Relaxed structures from a DFT study of an N dangling bond (backed by two Si) near the interface of nitrided SiO2 on Si0.75Ge0.25(110) strained to Si

They can include metastable forms and reference structures, such as a clean host or a free molecule. Learned potentials proposed many of the starting structures, and made any amorphous part.

A periodic cell (Ge24H3N8O68Si131, charge -1), relaxed in r2SCAN:
234
Lattice="10.8886 0 0 0 11.5491 0 -0.7137 -0.4219 31.6983" pbc="T T T"
N 3.8 2.235 0.078
Si 1.36 7.767 0.513
Si 2.511 5.621 0.666
Si 7.73 1.802 0.851
Si 6.723 7.513 0.919
Si 2.812 9.547 0.869
Si 1.298 11.398 0.93
Si 6.534 11.365 0.922
Si 2.487 1.907 1.017
Si 8.011 5.545 0.956
Si 7.972 9.49 1.041
Si 1.097 3.8 1.062
Si 6.524 3.763 1.078
Ge 10.816 7.624 2.617
Si 9.309 1.792 2.692
Si 3.773 5.717 2.727
Si 9.364 5.705 2.847
Si 10.754 11.453 2.842
Ge 5.085 3.727 2.933
Si 10.62 3.746 2.922
Ge 5.305 7.533 2.854
Si 3.961 9.5 2.883
Si 9.382 9.542 2.895
Si 5.208 11.443 2.873
Si 3.754 1.74 2.976
Si 7.946 1.816 4.66
Si 2.499 5.674 4.713
Si 1.145 7.576 4.724
Si 1.149 3.75 4.795
Si 6.611 3.759 4.782
Si 7.99 5.681 4.776
Si 6.615 7.558 4.839
Ge 2.523 9.506 4.793
Ge 7.98 9.515 4.832
Si 1.094 11.42 4.838
Si 6.587 11.464 4.774
Ge 2.477 1.783 4.936
Si 3.891 5.659 6.649
Ge 9.279 1.793 6.671
Si 5.293 3.766 6.733
Si 9.323 5.698 6.712
Si 5.24 7.586 6.744
Si 10.684 7.602 6.687
Ge 10.7 3.763 6.755
Si 3.903 9.514 6.757
Si 9.314 9.498 6.806
Si 5.287 11.414 6.755
Si 10.657 11.399 6.751
Ge 3.921 1.819 6.865
Ge 2.527 5.665 8.632
Si 1.143 7.611 8.637
Ge 1.151 -0.115 8.703
Si 7.948 1.801 8.672
Si 1.157 3.715 8.722
Si 6.6 3.72 8.672
Ge 7.957 5.676 8.669
Si 6.566 7.612 8.699
Si 2.542 9.492 8.68
Si 7.964 9.503 8.731
Si 6.616 11.422 8.699
Si 2.524 1.829 8.788
Si 9.306 1.797 10.61
Si -0.186 3.689 10.642
Ge 5.234 3.738 10.632
Si 3.881 5.694 10.595
Si -0.166 7.634 10.616
Si 5.234 7.597 10.636
Si 3.844 9.477 10.642
Si -0.219 -0.117 10.665
Ge 5.227 -0.127 10.672
Si 3.836 1.81 10.718
Ge 9.367 5.669 10.653
Si 9.323 9.513 10.657
Si 7.944 1.795 12.537
Ge 2.488 5.673 12.529
Si 1.167 -0.125 12.576
Si 1.144 3.692 12.576
Si 6.595 3.695 12.585
Ge 7.938 5.667 12.633
Si 1.122 7.633 12.588
Si 6.549 7.601 12.583
Si 2.528 9.516 12.593
Ge 7.966 9.511 12.641
Si 6.582 -0.095 12.657
Si 2.525 1.785 12.667
Ge -0.176 -0.151 14.548
Ge 9.282 1.802 14.507
Si -0.24 3.747 14.466
Si 5.233 3.668 14.486
Ge 3.926 5.655 14.495
Si -0.219 7.597 14.537
Si 5.257 7.644 14.532
Si 3.896 9.556 14.525
Si 5.289 -0.118 14.647
Si 3.862 1.765 14.629
Si 9.334 5.671 14.57
Si 9.311 9.492 14.628
Si 1.101 3.727 16.355
Si 6.532 3.693 16.407
Si 2.495 5.596 16.379
Ge 1.268 7.618 16.414
Si 6.658 7.664 16.426
Si 2.419 1.816 16.521
Ge 7.928 1.788 16.537
Ge 7.907 5.644 16.507
Si 2.581 9.593 16.463
Si 1.101 -0.133 16.563
Si 8.071 9.516 16.639
Si 6.582 -0.199 16.676
Si 3.915 5.643 18.191
Si 5.216 7.566 18.223
Si 5.209 3.721 18.312
Si -0.162 3.779 18.301
Si 9.427 5.704 18.323
Si -0.017 7.509 18.38
Si -0.252 -0.072 18.54
Si 3.738 1.788 18.454
Si 9.341 1.873 18.452
Si 3.795 9.385 18.468
Si 5.072 -0.102 18.561
Si 9.471 9.385 18.61
O 0.958 3.979 19.515
O 6.33 4.011 19.526
H 8.485 1.937 19.67
O 3.188 5.85 19.656
O 5.959 7.453 19.686
O 2.734 8.909 19.657
O 0.724 0.217 19.834
O 9.047 5.939 19.938
N 0.642 7.096 19.99
O 8.615 9.041 19.985
O 5.629 0.413 20.084
N 3.156 1.419 20.118
Si 1.844 8.075 20.756
Si 1.659 1.046 20.854
Si 10.274 6.342 20.965
Si 4.615 1.292 21.053
Si 1.044 3.915 21.141
Si 5.996 4.045 21.123
O 4.951 2.849 21.338
Si 3.437 5.687 21.252
Si 5.911 7.141 21.268
O 0.884 2.34 21.487
N 5.182 5.553 21.54
Si 8.536 8.467 21.51
O 1.102 9.247 21.606
O 2.508 4.421 21.664
N -0.231 4.879 21.81
O 7.417 7.326 21.75
O 7.33 3.573 21.927
N 2.813 7.167 21.914
O 9.831 7.577 21.93
O 2.005 0.119 22.117
O 5.128 8.306 22.087
O 8.287 9.77 22.405
O 4.667 0.652 22.526
O 8.23 0.913 22.547
Si 1.704 10.226 22.739
Si 7.797 2.432 23.014
Si 3.8 8.129 23.001
O 3.075 9.546 23.272
Si 10.006 4.505 23.382
Si 8.035 11.035 23.358
O 9.174 3.1 23.58
Si 5.496 0.759 23.917
O 6.465 2.111 23.949
O 8.977 5.66 23.852
O 0.652 10.423 23.91
O 6.526 11.049 23.957
O 0.477 4.48 24.271
O 4.228 7.557 24.455
O 9.05 10.872 24.591
O 6.743 6.841 24.715
O 4.389 0.669 25.099
Si -0.342 10.633 25.14
Si 8.157 6.169 25.16
Si 5.332 6.974 25.5
Si 0.924 5.197 25.647
O 0.779 6.832 25.598
O 4.831 5.513 25.916
O 9.04 7.32 25.866
O 0.049 0.423 25.96
O 2.396 4.66 26.042
H 7.883 5.047 26.064
O -0.213 9.315 26.075
Si -0.375 7.729 26.366
Si 4.1 -0.084 26.515
O 4.96 10.118 26.499
O -0.238 4.758 26.686
Si 3.826 4.686 26.847
O 5.559 7.745 26.914
O 2.577 11.027 26.904
O 4.602 3.277 27.055
Si -0.435 0.806 27.46
O 8.97 0.152 27.589
Si 5.614 9.19 27.642
O 4.656 0.813 27.72
O -0.456 2.388 27.705
O 7.138 9.694 27.851
O -0.284 7.44 27.952
Si -0.171 3.934 28.064
Si 4.783 2.288 28.339
O 3.582 5.344 28.307
Si 1.891 10.726 28.369
O 0.607 0.142 28.507
O 1.468 9.181 28.608
Si 8.209 10.662 28.569
O 1.292 4.15 28.679
O 9.637 4.561 29.088
O 4.799 9.218 29.061
O 6.172 2.24 29.164
Si 0.691 7.863 29.174
O 9.343 9.715 29.22
O 3.614 2.735 29.331
Si 2.338 5.196 29.354
O 1.748 6.691 29.45
O 2.963 11.045 29.535
O 7.471 -0.003 29.697
O 8.553 2.439 29.96
Si 7.242 1.533 30.178
Si 3.998 10.026 30.253
Si 9.144 3.853 30.457
N -0.107 8.023 30.705
Si 9.69 9.355 30.757
Si 3.548 3.116 30.922
N 2.66 4.647 30.934
O 8.148 4.849 31.247
O 5.035 10.845 31.169
O 5.056 3.61 31.347
O 3.138 9.067 31.252
O -0.496 3.449 31.371
H 5.126 7.122 31.416
O -0.53 10.678 31.423
O 8.299 8.978 31.465

A periodic cell (Ge24H3N8O68Si131, charge -1), relaxed in r2SCAN:
234
Lattice="10.8886 0 0 0 11.5491 0 -0.7137 -0.4219 31.6983" pbc="T T T"
N 3.802 2.33 0.532
Si 1.346 7.771 0.524
Si 2.508 5.63 0.741
Si 7.74 1.818 0.895
Si 2.132 1.924 0.929
Si 7.993 5.65 0.905
Si 6.64 7.562 0.934
Si 2.78 9.573 0.865
Si 1.187 11.362 0.866
Si 6.548 11.368 0.893
Si 0.962 3.912 1.027
Si 7.952 9.485 0.999
Si 6.608 3.829 1.132
Si 3.871 1.944 2.405
Ge 10.81 7.667 2.625
Si 9.308 1.818 2.714
Si 5.17 -0.007 2.784
Si 3.784 5.795 2.762
Si 9.347 5.76 2.81
Si 10.74 11.477 2.838
Si 10.58 3.791 2.934
Ge 5.261 7.641 2.875
Si 3.919 9.604 2.879
Si 9.356 9.579 2.862
Ge 5.154 3.864 2.966
Ge 2.665 1.836 4.64
Si 6.531 -0.007 4.728
Si 7.939 1.855 4.671
Si 1.198 3.74 4.746
Si 2.486 5.708 4.722
Si 1.154 7.625 4.722
Si 1.152 -0.015 4.79
Si 6.629 3.809 4.824
Si 7.987 5.744 4.755
Si 6.604 7.621 4.837
Ge 2.507 9.573 4.796
Ge 7.948 9.59 4.799
Si 3.894 5.699 6.647
Si 5.269 -0.071 6.735
Si 10.694 -0.081 6.7
Ge 9.287 1.836 6.67
Si 5.285 3.797 6.749
Ge 10.73 3.792 6.706
Si 9.347 5.736 6.679
Si 5.237 7.632 6.744
Si 10.68 7.659 6.67
Si 3.906 9.564 6.747
Ge 3.879 1.869 6.769
Si 9.324 9.573 6.76
Ge 2.525 5.703 8.624
Ge 7.975 5.708 8.643
Si 1.143 7.656 8.624
Ge 1.158 -0.07 8.678
Si 6.617 -0.086 8.673
Si 7.955 1.838 8.668
Si 2.537 1.87 8.742
Si 1.159 3.748 8.699
Si 6.608 3.758 8.671
Si 6.586 7.652 8.683
Si 2.546 9.533 8.672
Si 7.979 9.552 8.7
Si -0.206 -0.086 10.648
Si 9.314 1.825 10.605
Si -0.176 3.718 10.627
Ge 5.24 3.768 10.628
Si 3.89 5.727 10.585
Ge 9.377 5.698 10.638
Si 5.25 7.628 10.625
Si -0.16 7.666 10.606
Si 3.855 9.506 10.632
Si 9.331 9.547 10.638
Ge 5.235 -0.095 10.655
Si 3.839 1.84 10.686
Si 7.953 1.817 12.533
Ge 2.499 5.697 12.523
Si 1.18 -0.103 12.564
Si 6.589 -0.073 12.647
Si 2.539 1.806 12.65
Si 1.156 3.713 12.564
Si 6.602 3.717 12.582
Ge 7.948 5.688 12.623
Si 6.559 7.624 12.581
Si 1.131 7.656 12.581
Si 2.542 9.537 12.588
Ge 7.976 9.535 12.629
Ge -0.163 -0.138 14.542
Ge 9.293 1.815 14.503
Si 5.244 3.681 14.487
Si -0.223 3.759 14.461
Ge 3.937 5.669 14.493
Si -0.209 7.61 14.533
Si 5.271 7.657 14.538
Si 3.906 9.569 14.527
Si 5.3 -0.105 14.644
Si 3.872 1.777 14.622
Si 9.346 5.682 14.563
Si 9.32 9.506 14.622
Si 1.118 3.732 16.354
Si 6.545 3.697 16.409
Si 2.511 5.603 16.381
Ge 1.278 7.623 16.415
Si 6.67 7.667 16.44
Si 2.437 1.819 16.525
Ge 7.941 1.79 16.536
Ge 7.923 5.647 16.507
Si 2.587 9.6 16.466
Si 1.11 -0.125 16.564
Si 8.084 9.521 16.64
Si 6.592 -0.195 16.68
Si 3.93 5.637 18.198
Si 5.222 7.567 18.239
Si 5.225 3.714 18.318
Si -0.146 3.769 18.301
Si 9.446 5.697 18.324
Si -0.001 7.504 18.387
Si -0.239 -0.078 18.547
Si 3.753 1.782 18.469
Si 9.354 1.868 18.453
Si 3.798 9.381 18.473
Si 5.083 -0.111 18.574
Si 9.483 9.379 18.615
O 0.969 3.951 19.524
O 6.346 3.997 19.535
H 8.499 1.941 19.672
O 3.199 5.83 19.665
O 5.925 7.476 19.727
O 2.753 8.896 19.676
O 0.739 0.197 19.846
O 9.064 5.925 19.941
N 0.659 7.083 19.999
O 8.625 9.028 19.992
O 5.635 0.384 20.108
N 3.17 1.407 20.135
Si 1.866 8.053 20.769
Si 1.677 1.019 20.869
Si 10.29 6.327 20.969
Si 4.627 1.271 21.075
Si 1.057 3.887 21.149
Si 6.015 4.024 21.131
Si 3.451 5.658 21.258
Si 5.913 7.122 21.3
O 4.975 2.826 21.352
O 0.9 2.312 21.507
Si 8.542 8.446 21.512
N 5.195 5.527 21.552
O 1.126 9.214 21.637
O 2.522 4.392 21.67
N -0.217 4.861 21.816
O 7.43 7.298 21.751
O 7.349 3.555 21.94
N 2.83 7.135 21.929
O 9.839 7.56 21.936
O 2.043 0.077 22.121
O 5.15 8.259 22.177
O 8.271 9.745 22.412
O 4.677 0.646 22.559
O 8.235 0.89 22.564
Si 1.732 10.193 22.765
Si 7.813 2.413 23.027
Si 3.802 8.066 23.056
O 3.08 9.488 23.333
Si 10.029 4.482 23.388
Si 8.035 11.01 23.37
O 9.195 3.077 23.588
Si 5.509 0.755 23.949
O 9.003 5.631 23.881
O 0.673 10.425 23.926
O 6.484 2.102 23.973
O 6.533 11.04 23.989
O 0.514 4.448 24.264
O 4.209 7.438 24.503
O 9.059 10.831 24.595
O 6.736 6.752 24.776
Si -0.333 10.608 25.147
O 4.414 0.681 25.152
Si 8.177 6.12 25.196
Si 0.944 5.168 25.643
O 0.791 6.801 25.584
Si 5.325 6.891 25.563
O 9.049 7.291 25.889
O 0.037 0.402 25.974
O 2.404 4.639 26.093
H 7.938 4.992 26.103
O 4.858 5.433 26.055
O -0.194 9.285 26.077
Si -0.356 7.698 26.364
Si 4.091 -0.101 26.546
O 4.888 10.063 26.483
O -0.222 4.719 26.666
Si 3.803 4.619 26.944
O 5.549 7.717 26.95
O 2.555 11.051 26.939
O 4.484 3.174 27.216
Si -0.465 0.784 27.466
O 8.94 0.133 27.58
Si 5.564 9.177 27.648
O -0.49 2.365 27.724
O 4.676 0.722 27.798
O -0.231 7.392 27.945
O 7.061 9.744 27.87
Si -0.222 3.92 28.056
O 3.552 5.242 28.416
Si 1.861 10.716 28.392
O 0.558 0.107 28.527
Si 4.725 2.176 28.484
O 1.48 9.156 28.632
Si 8.184 10.656 28.577
O 1.213 4.122 28.755
O 9.522 4.593 28.974
O 4.74 9.223 29.062
Si 0.708 7.827 29.187
O 9.294 9.641 29.171
O 6.144 2.204 29.253
Si 2.288 5.137 29.435
O 1.762 6.657 29.512
O 3.56 2.484 29.562
O 2.907 11.062 29.578
O 7.546 0.016 29.747
O 8.536 2.513 30.034
Si 7.267 1.541 30.244
Si 3.975 10.047 30.262
Si 9.032 4.005 30.398
N -0.13 7.975 30.693
Si 9.619 9.263 30.71
N 2.621 4.564 31.008
Si 3.547 3.074 31.093
O 7.989 5.014 31.106
O 5.02 10.906 31.138
O 3.138 9.09 31.276
O 5.052 3.568 31.422
O -0.595 3.826 31.358
H 5.054 7.157 31.424
O 8.228 8.847 31.393
O -0.664 10.595 31.405

A periodic cell (Ge24H3N8O68Si131, charge -1), relaxed in r2SCAN:
234
Lattice="10.8886 0 0 0 11.5491 0 -0.7137 -0.4219 31.6983" pbc="T T T"
Si 1.318 7.779 0.506
Si 2.519 5.716 0.641
Si 1.24 3.782 0.8
Si 7.817 5.47 0.844
Si 7.786 1.773 0.877
Si 6.632 7.496 0.892
Si 2.803 9.501 0.869
Si 6.566 11.342 0.932
Si 7.94 9.435 1.019
Si 1.244 11.248 1
Si 6.392 3.604 1.126
Si 2.263 1.739 1.266
Ge 10.733 7.556 2.576
Si 9.383 1.807 2.681
Si 10.7 3.776 2.744
Si 9.25 5.615 2.749
Si 3.744 5.724 2.731
Si 3.858 1.696 2.928
Ge 5.285 7.522 2.87
Si 3.953 9.492 2.883
Si 9.329 9.485 2.892
Si 5.277 11.392 2.9
Si 10.706 11.382 2.88
Ge 5.084 3.75 3.038
Si 7.984 1.811 4.64
Si 1.133 3.74 4.696
Si 2.481 5.66 4.71
Si 7.981 5.672 4.744
Si 1.106 7.543 4.686
Ge 2.472 1.769 4.838
Si 6.633 3.742 4.84
Ge 2.5 9.474 4.781
Si 1.091 11.398 4.837
Si 6.634 11.442 4.795
Si 6.595 7.534 4.854
Ge 7.978 9.472 4.853
Si 3.882 5.648 6.646
Ge 9.29 1.785 6.666
Ge 10.721 3.747 6.696
Si 9.329 5.678 6.675
Si 10.689 7.582 6.681
Si 3.894 9.501 6.747
Si 5.284 11.405 6.745
Ge 3.904 1.803 6.807
Si 5.282 3.752 6.755
Si 5.225 7.576 6.752
Si 9.328 9.476 6.811
Si 10.661 11.388 6.756
Ge 2.529 5.653 8.632
Ge 7.964 5.662 8.643
Si 1.148 7.601 8.629
Si 7.948 1.793 8.663
Si 1.155 3.706 8.69
Si 6.598 3.711 8.682
Si 6.57 7.599 8.693
Si 2.541 9.486 8.677
Si 7.965 9.494 8.725
Ge 1.149 11.425 8.707
Si 6.612 11.414 8.691
Si 2.525 1.82 8.754
Si 9.304 1.794 10.605
Si -0.184 3.684 10.62
Ge 5.235 3.733 10.639
Si 3.884 5.688 10.595
Ge 9.368 5.664 10.637
Si -0.166 7.63 10.607
Si 5.239 7.59 10.634
Si 3.848 9.471 10.637
Si -0.22 -0.119 10.667
Ge 5.229 -0.131 10.667
Si 3.835 1.805 10.695
Si 9.323 9.51 10.653
Si 7.945 1.796 12.535
Ge 2.488 5.673 12.527
Si 1.169 -0.125 12.576
Si 1.142 3.692 12.563
Si 6.596 3.696 12.59
Ge 7.942 5.666 12.625
Si 1.122 7.633 12.583
Si 6.551 7.601 12.585
Si 2.531 9.514 12.59
Ge 7.967 9.512 12.64
Si 6.582 -0.094 12.656
Si 2.526 1.786 12.652
Ge 9.283 1.806 14.505
Si 5.234 3.674 14.49
Si -0.236 3.751 14.461
Ge 3.924 5.66 14.497
Si -0.218 7.602 14.536
Si 5.259 7.647 14.536
Si 3.896 9.56 14.527
Ge -0.174 -0.147 14.55
Si 5.289 -0.113 14.648
Si 3.863 1.77 14.621
Si 9.336 5.675 14.567
Si 9.311 9.497 14.631
Si 1.102 3.735 16.356
Si 6.534 3.702 16.41
Si 2.496 5.605 16.383
Ge 1.266 7.626 16.418
Si 6.656 7.671 16.435
Si 2.425 1.825 16.521
Ge 7.928 1.794 16.537
Ge 7.91 5.653 16.508
Si 2.579 9.601 16.467
Si 1.103 -0.123 16.566
Si 8.071 9.524 16.644
Si 6.58 -0.191 16.682
Si 3.914 5.657 18.198
Si 5.21 7.583 18.234
Si 5.213 3.738 18.316
Si -0.162 3.79 18.305
Si 9.429 5.716 18.33
Si -0.018 7.524 18.388
Si -0.248 -0.059 18.544
Si 3.746 1.804 18.46
Si 9.341 1.883 18.453
Si 3.787 9.4 18.478
Si 5.072 -0.092 18.574
Si 9.471 9.4 18.618
O 0.955 3.987 19.524
O 6.335 4.034 19.53
H 8.484 1.946 19.671
O 3.185 5.862 19.664
O 5.944 7.484 19.706
O 2.73 8.93 19.676
O 0.731 0.232 19.838
O 9.047 5.951 19.946
N 0.64 7.116 20.001
O 8.618 9.066 20
O 5.623 0.415 20.104
N 3.162 1.445 20.126
Si 1.841 8.093 20.773
Si 1.667 1.06 20.857
Si 10.273 6.358 20.972
Si 4.617 1.309 21.067
Si 1.045 3.925 21.149
Si 6.003 4.067 21.126
O 4.966 2.864 21.344
Si 3.436 5.7 21.259
Si 5.905 7.162 21.285
O 0.889 2.349 21.5
N 5.183 5.57 21.549
Si 8.537 8.489 21.523
O 1.1 9.257 21.639
O 2.509 4.432 21.672
N -0.227 4.896 21.82
O 7.413 7.352 21.761
O 7.341 3.605 21.932
N 2.81 7.177 21.927
O 9.827 7.591 21.94
O 2.035 0.122 22.108
O 5.125 8.316 22.124
O 8.293 9.791 22.427
O 8.228 0.94 22.544
O 4.669 0.687 22.552
Si 1.712 10.246 22.759
Si 7.806 2.462 23.017
Si 3.791 8.129 23.027
O 3.066 9.545 23.311
Si 10.013 4.531 23.393
Si 8.039 11.067 23.365
O 9.185 3.123 23.588
Si 5.508 0.8 23.937
O 8.98 5.681 23.868
O 0.667 10.504 23.927
O 6.48 2.148 23.961
O 6.532 11.085 23.974
O 0.484 4.515 24.285
O 4.216 7.533 24.477
O 9.058 10.928 24.599
O 6.749 6.87 24.745
O 4.42 0.734 25.141
Si 8.171 6.205 25.177
Si -0.335 10.699 25.153
Si 5.333 6.978 25.525
Si 0.934 5.254 25.648
O 0.796 6.888 25.581
O 4.876 5.496 25.948
O 9.057 7.369 25.858
O 0.038 0.481 25.995
O 2.404 4.715 26.058
H 7.91 5.094 26.099
O -0.203 9.37 26.071
Si -0.358 7.784 26.354
O 4.905 10.139 26.512
Si 4.115 -0.02 26.552
O -0.222 4.837 26.699
Si 3.826 4.715 26.87
O 5.533 7.773 26.934
O 2.575 11.166 26.95
O 4.516 3.281 27.171
Si -0.444 0.889 27.49
O 8.957 0.241 27.624
Si 5.597 9.228 27.646
O -0.41 2.475 27.72
O 4.722 0.827 27.776
O 7.125 9.746 27.814
O -0.257 7.5 27.941
Si -0.17 4.029 28.085
O 3.611 5.412 28.312
Si 1.879 10.838 28.403
Si 4.683 2.286 28.452
O 0.59 0.239 28.553
O 1.438 9.298 28.605
Si 8.17 10.727 28.562
O 1.267 4.32 28.75
O 9.575 4.615 29.06
O 4.806 9.285 29.084
Si 0.697 7.962 29.163
O 9.297 9.786 29.235
O 6.021 2.342 29.356
O 3.412 2.586 29.398
Si 2.37 5.358 29.356
O 1.833 6.863 29.423
O 2.953 11.117 29.582
O 7.353 0.044 29.65
O 8.488 2.451 29.86
Si 7.189 1.563 30.206
Si 3.982 10.068 30.276
Si 9.035 3.874 30.394
N -0.122 8.054 30.683
Si 9.646 9.361 30.755
Si 3.137 3.117 30.917
N 2.777 4.827 30.915
O 7.944 4.818 31.122
O 3.117 9.084 31.241
O 4.961 10.927 31.228
O -0.656 3.514 31.374
H 4.992 7.176 31.427
O 8.264 8.92 31.439
O -0.592 10.666 31.476
N 1.799 2.385 31.619
O 4.538 2.892 31.682

A periodic cell (Ge24H3N8O68Si131, charge +1), relaxed in r2SCAN:
234
Lattice="10.8886 0 0 0 11.5491 0 -0.7137 -0.4219 31.6983" pbc="T T T"
N 2.455 2.929 0.135
O 5.188 3.345 0.065
Si 1.286 7.891 0.476
Si 2.539 5.869 0.635
Si 1.162 4.004 0.72
Si 7.822 5.469 0.809
Si 7.772 1.766 0.862
Si 6.623 7.492 0.877
Si 2.824 9.575 0.877
Si 6.543 11.346 0.914
Si 7.915 9.437 0.984
Si 1.148 11.283 1.002
Si 6.402 3.61 1.142
Si 2.449 1.618 1.209
Si 9.362 5.54 2.647
Ge 10.756 7.55 2.557
Si 9.346 1.751 2.678
Si 10.799 3.616 2.74
Si 3.752 5.726 2.74
Ge 5.292 7.527 2.856
Si 9.299 9.442 2.867
Si 3.942 9.492 2.903
Si 10.666 11.344 2.914
Si 5.298 11.355 2.905
Si 3.929 1.704 2.979
Ge 5.122 3.776 3.061
Si 7.991 1.79 4.666
Si 1.175 3.719 4.728
Si 8.073 5.611 4.691
Si 2.494 5.657 4.719
Si 1.108 7.532 4.69
Si 6.646 7.485 4.813
Ge 2.507 9.454 4.801
Si 1.094 11.371 4.847
Si 6.648 11.42 4.806
Ge 2.481 1.739 4.87
Si 6.661 3.731 4.865
Ge 7.988 9.444 4.85
Ge 9.299 1.763 6.687
Ge 10.727 3.723 6.712
Si 3.897 5.627 6.655
Si 9.348 5.659 6.673
Si 5.274 7.529 6.73
Si 10.699 7.565 6.684
Si 3.93 9.462 6.743
Ge 3.939 1.777 6.819
Si 5.302 3.737 6.771
Si 9.336 9.458 6.81
Si 5.308 11.373 6.756
Si 10.67 11.368 6.771
Ge 2.543 5.636 8.639
Ge 7.981 5.639 8.645
Si 1.163 7.581 8.634
Si 7.957 1.773 8.681
Si 1.176 3.686 8.695
Si 6.612 3.692 8.7
Si 6.589 7.575 8.694
Si 2.571 9.454 8.676
Si 7.978 9.473 8.731
Ge 1.176 11.396 8.709
Si 6.629 11.391 8.707
Si 2.539 1.796 8.757
Si 9.325 1.771 10.612
Si -0.168 3.664 10.623
Ge 9.386 5.644 10.641
Si 3.898 5.672 10.604
Si -0.151 7.611 10.612
Si 5.255 7.57 10.635
Si 3.865 9.45 10.644
Si 3.853 1.786 10.699
Ge 5.246 3.716 10.652
Si 9.338 9.488 10.658
Si -0.202 11.405 10.669
Ge 5.242 11.398 10.679
Si 7.962 1.777 12.541
Ge 2.501 5.657 12.535
Si 1.184 -0.144 12.579
Si 1.158 3.676 12.566
Si 6.614 3.677 12.596
Ge 7.956 5.649 12.627
Si 1.136 7.616 12.588
Si 6.567 7.583 12.587
Si 2.545 9.496 12.594
Ge 7.981 9.495 12.645
Si 6.6 -0.111 12.665
Si 2.538 1.768 12.653
Ge 9.297 1.791 14.512
Si -0.224 3.735 14.462
Si 5.246 3.658 14.493
Ge 3.941 5.645 14.501
Si -0.206 7.587 14.539
Si 5.273 7.633 14.538
Si 3.911 9.545 14.528
Ge -0.162 -0.161 14.552
Si 3.876 1.755 14.623
Si 9.351 5.66 14.568
Si 9.326 9.482 14.633
Si 5.301 -0.128 14.654
Si 1.116 3.722 16.355
Si 6.548 3.689 16.411
Si 2.507 5.594 16.383
Ge 1.281 7.616 16.417
Si 6.669 7.659 16.438
Si 2.438 1.813 16.524
Ge 7.939 1.78 16.541
Ge 7.921 5.639 16.505
Si 2.59 9.591 16.465
Si 1.116 -0.134 16.566
Si 8.081 9.513 16.645
Si 6.59 -0.203 16.69
Si 3.927 5.647 18.199
Si 5.219 7.577 18.238
Si 5.226 3.729 18.317
Si -0.153 3.78 18.303
Si 9.441 5.708 18.324
Si -0.009 7.518 18.384
Si -0.237 -0.068 18.546
Si 3.76 1.797 18.466
Si 9.353 1.874 18.455
Si 3.797 9.392 18.477
Si 5.08 -0.102 18.587
Si 9.481 9.394 18.62
O 0.968 3.977 19.515
O 6.349 4.032 19.525
H 8.488 1.937 19.667
O 3.191 5.85 19.658
O 5.941 7.492 19.713
O 2.737 8.922 19.669
O 0.746 0.222 19.834
O 9.051 5.952 19.934
N 0.647 7.111 19.994
O 8.625 9.065 19.998
O 5.625 0.398 20.118
N 3.171 1.443 20.128
Si 1.847 8.087 20.768
Si 1.675 1.054 20.857
Si 10.277 6.358 20.963
Si 4.623 1.306 21.075
Si 1.052 3.917 21.142
Si 6.015 4.066 21.122
O 4.984 2.859 21.338
Si 3.442 5.69 21.254
Si 5.91 7.158 21.292
O 0.892 2.342 21.495
N 5.189 5.564 21.545
Si 8.539 8.487 21.521
O 1.109 9.251 21.636
O 2.514 4.424 21.67
N -0.225 4.892 21.805
O 7.42 7.345 21.76
O 7.355 3.612 21.93
N 2.815 7.169 21.921
O 9.833 7.59 21.934
O 2.045 0.115 22.107
O 5.133 8.303 22.148
O 8.283 9.787 22.428
O 8.221 0.942 22.537
O 4.665 0.701 22.569
Si 1.721 10.239 22.754
Si 7.815 2.467 23.011
Si 3.788 8.113 23.03
O 3.066 9.531 23.323
Si 10.015 4.531 23.373
Si 8.029 11.07 23.355
O 9.198 3.121 23.586
Si 5.517 0.823 23.943
O 8.984 5.68 23.862
O 0.673 10.501 23.924
O 6.492 2.165 23.966
O 6.529 11.099 23.987
O 0.494 4.531 24.264
O 4.194 7.497 24.484
O 9.053 10.937 24.59
O 6.739 6.858 24.752
Si -0.34 10.71 25.131
O 4.439 0.786 25.169
Si 8.171 6.204 25.164
Si 5.323 6.965 25.525
Si 0.935 5.287 25.611
O 0.795 6.92 25.564
O 9.048 7.383 25.841
O 0.028 0.496 25.981
O 4.891 5.484 25.996
O 2.392 4.748 26.067
H 7.925 5.1 26.099
O -0.215 9.396 26.08
Si -0.371 7.806 26.326
O 4.866 10.166 26.517
Si 4.098 0.018 26.555
O -0.22 4.87 26.668
O 2.552 -0.335 26.949
Si 3.8 4.734 26.887
O 5.505 7.787 26.929
O 4.421 3.285 27.258
Si -0.467 0.914 27.46
O 8.922 0.29 27.603
Si 5.569 9.243 27.624
O -0.428 2.499 27.709
O 4.673 0.834 27.83
O 7.095 9.768 27.796
O -0.269 7.516 27.923
Si -0.204 4.058 28.038
O 3.568 5.443 28.329
Si 1.847 10.874 28.384
O 0.551 0.264 28.549
Si 4.599 2.281 28.518
Si 8.136 10.762 28.516
O 1.428 9.327 28.596
O 1.2 4.35 28.788
O 9.501 4.647 28.974
Si 0.674 7.998 29.132
O 4.788 9.316 29.081
O 9.274 9.832 29.2
Si 2.317 5.395 29.342
O 5.936 2.359 29.434
O 3.326 2.554 29.507
O 1.795 6.898 29.459
O 7.322 0.064 29.629
O 2.901 11.145 29.598
O 8.444 2.475 29.852
Si 7.152 1.571 30.194
Si 8.95 3.935 30.302
Si 3.962 10.105 30.25
N -0.149 8.114 30.662
Si 9.603 9.402 30.71
N 2.732 4.873 30.922
Si 3.102 3.188 30.984
O 7.854 4.864 31.035
O 3.112 9.124 31.25
O 4.92 10.974 31.227
O 10.162 3.657 31.322
H 5.001 7.12 31.394
O 8.232 8.952 31.404
O -0.637 10.704 31.463
